Relaxed surfaces of NbCoP (Pnma)

Miller indices refer to the conventional cell with roughly a = 6.1 Å, b = 3.6 Å, c = 6.9 Å. A slab's termination, or an adsorbate's site, needn't be the most stable one. Unless it was free, the lattice is the bulk crystal's, which may come from another functional.

A (210) slab with C added as an adsorbate (1 C, 16 Co, 16 Nb and 16 P atoms), relaxed in RPBE with the first 24 atoms held:
49
Lattice="6.9986 0 0 0 9.506 0 0 0 23.2544" pbc="T T F"
P 0.879 0.431 6.134
P 2.621 5.184 6.134
Nb 2.171 2.642 6.541
Nb 1.328 7.395 6.541
Co 0.449 4.672 6.897
Co 3.05 9.425 6.897
Co 6.559 2.146 7.044
Co 3.939 6.899 7.044
P 4.367 1.674 7.316
P 6.131 6.427 7.316
Nb 4.747 4.217 7.384
Nb 5.751 8.97 7.384
P 0.817 3.188 8.549
P 2.682 7.941 8.549
Nb 1.22 0.594 8.757
Nb 2.28 5.347 8.757
Co 3.108 2.618 9.1
Co 0.392 7.371 9.1
Co 3.936 0.149 9.308
Co 6.562 4.902 9.308
Nb 5.752 2.159 9.657
Nb 4.746 6.912 9.657
P 4.344 4.332 9.911
P 6.154 9.085 9.911
P 2.669 1.17 10.844
P 0.838 5.929 10.847
Nb 1.251 3.352 11.102
Nb 2.261 8.091 11.079
Co 0.463 0.604 11.425
Co 3.058 5.36 11.451
Co 3.873 2.893 11.646
Co 6.575 7.644 11.658
Nb 4.735 0.185 12.043
Nb 5.773 4.889 11.983
P 6.205 2.318 12.231
P 4.345 7.069 12.217
Nb 2.291 1.294 13.389
P 2.647 3.858 13.438
Nb 1.218 6.061 13.382
P 0.862 8.572 13.361
Co 0.453 3.42 13.726
Co 3.065 8.152 13.669
Co 6.743 0.874 13.842
Co 3.957 5.62 13.864
Nb 4.818 2.715 14.236
C 4.034 0.326 14.273
Nb 5.563 7.892 14.311
P 6.087 5.146 14.583
P 5.333 0.589 15.616

A (210) slab with C added as an adsorbate (1 C, 16 Co, 16 Nb and 16 P atoms), relaxed in RPBE with the first 24 atoms held:
49
Lattice="6.9986 0 0 0 9.506 0 0 0 23.2544" pbc="T T F"
P 0.879 0.431 6.134
P 2.621 5.184 6.134
Nb 2.171 2.642 6.541
Nb 1.328 7.395 6.541
Co 0.449 4.672 6.897
Co 3.05 9.425 6.897
Co 6.559 2.146 7.044
Co 3.939 6.899 7.044
P 4.367 1.674 7.316
P 6.131 6.427 7.316
Nb 4.747 4.217 7.384
Nb 5.751 8.97 7.384
P 0.817 3.188 8.549
P 2.682 7.941 8.549
Nb 1.22 0.594 8.757
Nb 2.28 5.347 8.757
Co 3.108 2.618 9.1
Co 0.392 7.371 9.1
Co 3.936 0.149 9.308
Co 6.562 4.902 9.308
Nb 5.752 2.159 9.657
Nb 4.746 6.912 9.657
P 4.344 4.332 9.911
P 6.154 9.085 9.911
P 0.853 5.932 10.83
P 2.64 1.176 10.877
Nb 1.236 3.348 11.111
Nb 2.254 8.12 11.092
Co 3.075 5.371 11.436
Co 0.405 0.64 11.498
Co 6.589 7.637 11.624
Co 3.865 2.889 11.653
Nb 4.715 0.195 12.035
Nb 5.796 4.93 11.996
P 6.152 2.355 12.189
P 4.32 7.091 12.194
Nb 1.28 6.068 13.349
P 2.746 3.859 13.413
P 0.903 8.529 13.372
Nb 2.161 1.335 13.499
Co 0.539 3.573 13.734
Co 3.085 8.096 13.725
Co 3.963 5.625 13.853
Co 6.508 0.533 14.046
Nb 4.97 2.809 14.218
Nb 5.688 7.564 14.222
P 4.282 0.293 14.631
C 0.318 2.015 14.583
P 6.109 5.116 14.622

A (210) slab with O added as an adsorbate (16 Co, 16 Nb, 1 O and 16 P atoms), relaxed in RPBE with the first 24 atoms held:
49
Lattice="6.9986 0 0 0 9.506 0 0 0 23.2544" pbc="T T F"
P 0.879 0.431 6.134
P 2.621 5.184 6.134
Nb 2.171 2.642 6.541
Nb 1.328 7.395 6.541
Co 0.449 4.672 6.897
Co 3.05 9.425 6.897
Co 6.559 2.146 7.044
Co 3.939 6.899 7.044
P 4.367 1.674 7.316
P 6.131 6.427 7.316
Nb 4.747 4.217 7.384
Nb 5.751 8.97 7.384
P 0.817 3.188 8.549
P 2.682 7.941 8.549
Nb 1.22 0.594 8.757
Nb 2.28 5.347 8.757
Co 3.108 2.618 9.1
Co 0.392 7.371 9.1
Co 3.936 0.149 9.308
Co 6.562 4.902 9.308
Nb 5.752 2.159 9.657
Nb 4.746 6.912 9.657
P 4.344 4.332 9.911
P 6.154 9.085 9.911
P 2.647 1.166 10.844
P 0.84 5.934 10.851
Nb 1.251 3.349 11.09
Nb 2.256 8.094 11.12
Co 0.427 0.599 11.444
Co 3.07 5.376 11.45
Co 3.872 2.881 11.644
Co 6.583 7.65 11.658
Nb 4.727 0.151 11.981
Nb 5.772 4.895 11.972
P 6.181 2.317 12.2
P 4.377 7.097 12.269
Nb 2.21 1.303 13.368
P 2.649 3.855 13.422
Nb 1.271 6.051 13.382
P 0.827 8.575 13.466
Co 0.465 3.349 13.692
Co 3.103 8.142 13.747
Co 6.533 0.864 13.861
Co 3.981 5.621 13.86
Nb 4.832 2.906 14.2
P 4.316 0.411 14.56
P 6.145 5.065 14.554
Nb 5.72 7.669 14.748
O 5.944 7.775 16.452

A (210) slab with O added as an adsorbate (16 Co, 16 Nb, 1 O and 16 P atoms), relaxed in RPBE with the first 24 atoms held:
49
Lattice="6.9986 0 0 0 9.506 0 0 0 23.2544" pbc="T T F"
P 0.879 0.431 6.134
P 2.621 5.184 6.134
Nb 2.171 2.642 6.541
Nb 1.328 7.395 6.541
Co 0.449 4.672 6.897
Co 3.05 9.425 6.897
Co 6.559 2.146 7.044
Co 3.939 6.899 7.044
P 4.367 1.674 7.316
P 6.131 6.427 7.316
Nb 4.747 4.217 7.384
Nb 5.751 8.97 7.384
P 0.817 3.188 8.549
P 2.682 7.941 8.549
Nb 1.22 0.594 8.757
Nb 2.28 5.347 8.757
Co 3.108 2.618 9.1
Co 0.392 7.371 9.1
Co 3.936 0.149 9.308
Co 6.562 4.902 9.308
Nb 5.752 2.159 9.657
Nb 4.746 6.912 9.657
P 4.344 4.332 9.911
P 6.154 9.085 9.911
P 2.66 1.173 10.839
P 0.836 5.919 10.864
Nb 1.245 3.36 11.087
Nb 2.277 8.086 11.099
Co 0.447 0.619 11.443
Co 3.052 5.374 11.485
Co 3.909 2.888 11.634
Co 6.645 7.642 11.639
Nb 4.714 0.148 12.012
Nb 5.758 4.947 12.02
P 6.182 2.344 12.191
P 4.349 7.082 12.226
P 0.834 8.687 13.34
Nb 2.287 1.306 13.372
P 2.637 3.822 13.36
Nb 1.316 6.108 13.535
Co 0.45 3.405 13.699
Co 3.028 8.179 13.755
Co 6.556 0.922 13.862
Co 3.901 5.566 13.97
Nb 4.837 2.919 14.205
Nb 5.722 7.669 14.186
P 4.427 0.372 14.627
P 6.148 5.11 14.624
O 2.575 6.661 14.937

A (210) slab (16 Co, 16 Nb and 16 P atoms), relaxed in RPBE with the first 24 atoms held:
48
Lattice="6.9986 0 0 0 9.506 0 0 0 23.2544" pbc="T T F"
P 0.879 0.431 6.134
P 2.621 5.184 6.134
Nb 2.171 2.642 6.541
Nb 1.328 7.395 6.541
Co 0.449 4.672 6.897
Co 3.05 9.425 6.897
Co 6.559 2.146 7.044
Co 3.939 6.899 7.044
P 4.367 1.674 7.316
P 6.131 6.427 7.316
Nb 4.747 4.217 7.384
Nb 5.751 8.97 7.384
P 0.817 3.188 8.549
P 2.682 7.941 8.549
Nb 1.22 0.594 8.757
Nb 2.28 5.347 8.757
Co 3.108 2.618 9.1
Co 0.392 7.371 9.1
Co 3.936 0.149 9.308
Co 6.562 4.902 9.308
Nb 5.752 2.159 9.657
Nb 4.746 6.912 9.657
P 4.344 4.332 9.911
P 6.154 9.085 9.911
P 2.654 1.175 10.843
P 0.845 5.929 10.843
Nb 1.248 3.348 11.097
Nb 2.253 8.101 11.097
Co 0.437 0.606 11.446
Co 3.062 5.359 11.447
Co 3.892 2.89 11.653
Co 6.607 7.643 11.652
Nb 4.719 0.161 11.999
Nb 5.78 4.913 11.998
P 6.181 2.319 12.206
P 4.318 7.072 12.204
Nb 2.252 1.289 13.371
P 2.632 3.832 13.437
Nb 1.247 6.042 13.371
P 0.865 8.585 13.437
Co 0.439 3.363 13.709
Co 3.057 8.113 13.708
Co 6.549 0.835 13.858
Co 3.949 5.587 13.857
Nb 4.828 2.863 14.214
Nb 5.666 7.616 14.216
P 4.378 0.321 14.623
P 6.12 5.074 14.622

A (210) slab (20 Co, 20 Nb and 20 P atoms, net moment 12 μB), relaxed in r2SCAN:
60
Lattice="6.9507 0 0 0 9.4092 0 0 0 25.5166" pbc="T T F"
P 2.617 2.413 7.383
P 0.858 7.118 7.383
Nb 1.31 4.595 7.799
Nb 2.165 9.3 7.799
Co 0.437 1.9 8.119
Co 3.038 6.605 8.119
Co 3.922 4.096 8.282
Co 6.503 8.801 8.282
Nb 4.717 1.435 8.635
P 6.088 3.619 8.602
Nb 5.709 6.14 8.635
P 4.338 8.324 8.602
P 0.793 0.435 9.751
P 2.682 5.14 9.751
Nb 2.264 2.569 9.981
Nb 1.211 7.274 9.981
Co 0.391 4.576 10.348
Co 3.084 9.281 10.348
Co 6.503 2.106 10.555
Co 3.923 6.81 10.555
Nb 4.707 4.098 10.891
Nb 5.719 8.802 10.891
P 4.311 1.559 11.15
P 6.115 6.264 11.15
P 0.82 3.152 12.047
P 2.655 7.856 12.047
Nb 1.209 0.576 12.272
Nb 2.267 5.281 12.272
Co 3.036 2.597 12.678
Co 0.44 7.302 12.678
Co 3.915 0.123 12.839
Co 6.511 4.828 12.839
Nb 5.742 2.145 13.245
Nb 4.684 6.849 13.245
P 4.296 4.273 13.47
P 6.13 8.978 13.47
P 2.64 1.161 14.367
P 0.835 5.866 14.367
Nb 1.232 3.328 14.625
Nb 2.243 8.032 14.625
Co 0.448 0.615 14.962
Co 3.028 5.32 14.962
Co 3.867 2.849 15.168
Co 6.559 7.554 15.168
Nb 4.687 0.151 15.535
Nb 5.739 4.856 15.535
P 6.158 2.285 15.766
P 4.268 6.99 15.766
Nb 2.234 1.285 16.882
P 2.613 3.806 16.914
Nb 1.242 5.99 16.882
P 0.862 8.511 16.914
Co 0.447 3.329 17.234
Co 3.028 8.033 17.234
Co 6.514 0.821 17.398
Co 3.912 5.525 17.398
Nb 4.786 2.83 17.717
Nb 5.64 7.534 17.717
P 4.334 0.307 18.134
P 6.092 5.012 18.134

A (112) slab (20 Co, 20 Nb and 20 P atoms, net moment 16 μB), relaxed in r2SCAN:
60
Lattice="7.0807 0 0 -3.4655 9.2972 0 0 0 25.2345" pbc="T T F"
P 1.973 2.091 7.442
P -0.79 4.425 7.467
Co 0.521 6.199 7.577
Nb 3.934 3.644 7.876
Nb 2.398 8.257 8.014
Co -2.017 9.276 8.015
Co 3.952 1.024 8.156
Nb -0.527 1.925 8.249
P -0.13 8.181 8.241
P 2.61 5.775 8.295
Nb -2.05 6.486 8.373
Co 1.252 3.984 8.557
Co -1.105 4.199 9.725
P 0.211 0.003 9.791
P 4.641 2.386 9.894
Nb 2.142 1.725 10.024
Nb 0.675 6.299 10.09
Co 3.313 7.194 10.328
Co -1.309 8.286 10.347
Nb 1.284 9.14 10.431
Nb 3.287 4.472 10.533
P 0.806 3.78 10.774
Co -0.518 1.934 10.917
P -1.828 6.147 10.85
Co 4.12 2.178 12.024
P 2.826 0.356 12.135
P 1.999 7.256 12.107
Nb -3.115 8.944 12.338
Nb -1.166 4.211 12.447
Co 1.492 5.128 12.559
Co 3.931 6.219 12.676
Nb -0.492 7.137 12.787
Nb 1.457 2.404 12.897
P 6.062 1.694 13.1
P 3.424 4.092 13.127
Co 1.303 9.169 13.21
Co 2.325 0.116 14.318
P 0.17 5.201 14.384
P -2.464 7.568 14.461
Nb 2.136 6.875 14.702
Nb 4.139 2.208 14.803
Co -0.348 3.062 14.887
Co 2.109 4.154 14.906
Nb 4.748 5.049 15.145
Nb 6.747 0.325 15.211
P 0.782 8.962 15.341
P 1.597 2.047 15.443
Co -0.553 7.149 15.509
Co 4.171 7.364 16.677
Nb 0.393 4.861 16.862
P 2.813 5.573 16.939
Nb 2.335 0.125 16.986
P 5.553 3.166 16.994
Co 4.936 1.027 17.079
Co 0.359 2.072 17.22
Nb 3.025 3.091 17.221
Nb 1.489 7.703 17.359
Co 4.902 5.149 17.657
P -0.868 6.923 17.767
P 3.449 9.256 17.793

A (013) slab (24 Co, 24 Nb and 24 P atoms, net moment 18.7 μB), relaxed in r2SCAN:
72
Lattice="6.1104 0 0 0 12.7868 0 0 0 25.4092" pbc="T T F"
P 1.71 1.762 7.578
Nb 0.161 5.91 7.602
P 1.345 8.155 7.578
Nb 2.895 12.304 7.602
Co 2.124 3.997 7.876
Co 0.931 10.39 7.876
Co 3.897 2.011 8.037
P 4.402 4.245 7.968
Co 5.268 8.405 8.037
P 4.764 10.638 7.968
Nb 5.987 0.069 8.322
Nb 3.179 6.462 8.322
Nb 0.134 2.903 9.231
Nb 2.921 9.296 9.231
P 1.361 5.191 9.629
P 1.694 11.584 9.629
Co 2.189 0.997 9.701
Co 0.866 7.39 9.701
Co 5.236 5.407 9.938
Co 3.93 11.8 9.938
P 4.42 1.203 9.991
P 4.745 7.597 9.991
Nb 3.206 3.492 10.236
Nb 5.959 9.885 10.236
Nb 2.928 6.297 11.279
Nb 0.127 12.691 11.279
P 1.34 2.191 11.509
P 1.715 8.585 11.509
Co 0.88 4.371 11.616
Co 2.176 10.765 11.616
Co 5.239 2.391 11.836
Co 3.927 8.784 11.836
P 4.768 4.588 11.967
P 4.397 10.982 11.967
Nb 3.196 0.488 12.188
Nb 5.969 6.881 12.188
Nb 2.914 3.29 13.221
Nb 0.141 9.684 13.221
P 1.713 5.583 13.442
P 1.342 11.977 13.442
Co 0.871 1.388 13.573
Co 2.184 7.781 13.573
Co 3.935 5.8 13.793
Co 5.231 12.194 13.793
P 4.771 1.587 13.9
P 4.395 7.98 13.9
Nb 5.984 3.874 14.13
Nb 3.182 10.268 14.13
Nb 2.904 0.287 15.173
Nb 0.151 6.68 15.173
P 1.69 2.575 15.418
P 1.365 8.968 15.418
Co 2.181 4.765 15.472
Co 0.874 11.158 15.472
Co 3.921 2.782 15.708
Co 5.244 9.175 15.708
P 4.416 4.981 15.781
P 4.75 11.374 15.781
Nb 5.976 0.875 16.178
Nb 3.19 7.269 16.178
Nb 0.124 3.709 17.087
Nb 2.932 10.103 17.087
Co 2.213 1.767 17.372
P 1.347 5.927 17.441
Co 0.842 8.16 17.372
P 1.708 12.32 17.441
Co 5.179 6.175 17.533
Co 3.987 12.568 17.533
P 4.4 2.016 17.831
Nb 3.216 4.262 17.807
P 4.765 8.41 17.831
Nb 5.95 10.655 17.807

A (101) slab (12 Co, 12 Nb and 12 P atoms, net moment 7.3 μB), relaxed in r2SCAN:
36
Lattice="3.5776 0 0 0 9.2547 0 0 0 27.1654" pbc="T T F"
P 0.894 6.901 7.414
Nb 0.894 4.381 7.748
Nb 2.683 8.859 7.665
P 0.894 1.348 8.083
Co 2.683 2.455 8.18
Co 2.683 6.357 8.663
Co 0.894 8.054 9.444
P 2.683 4.177 9.495
Co 0.894 2.844 9.968
Nb 2.683 0.8 10.298
Nb 0.894 5.618 10.621
P 2.683 7.487 10.607
P 0.894 1.727 11.979
Nb 2.683 3.626 11.994
Nb 0.894 8.457 12.192
Co 2.683 6.389 12.652
P 0.894 5.118 13.128
Co 2.683 1.124 13.204
Co 0.894 2.91 13.961
P 2.683 8.171 14.037
Co 0.894 6.9 14.513
Nb 2.683 4.832 14.973
Nb 0.894 0.408 15.171
P 2.683 2.307 15.186
Nb 2.683 7.671 16.545
P 0.894 5.802 16.558
Nb 0.894 3.235 16.868
Co 2.683 1.19 17.197
Co 2.683 5.235 17.722
P 0.894 9.112 17.671
Co 0.894 6.932 18.502
Co 0.894 1.579 18.985
P 2.683 2.687 19.082
Nb 2.683 8.908 19.417
Nb 0.894 4.431 19.5
P 2.683 6.388 19.752
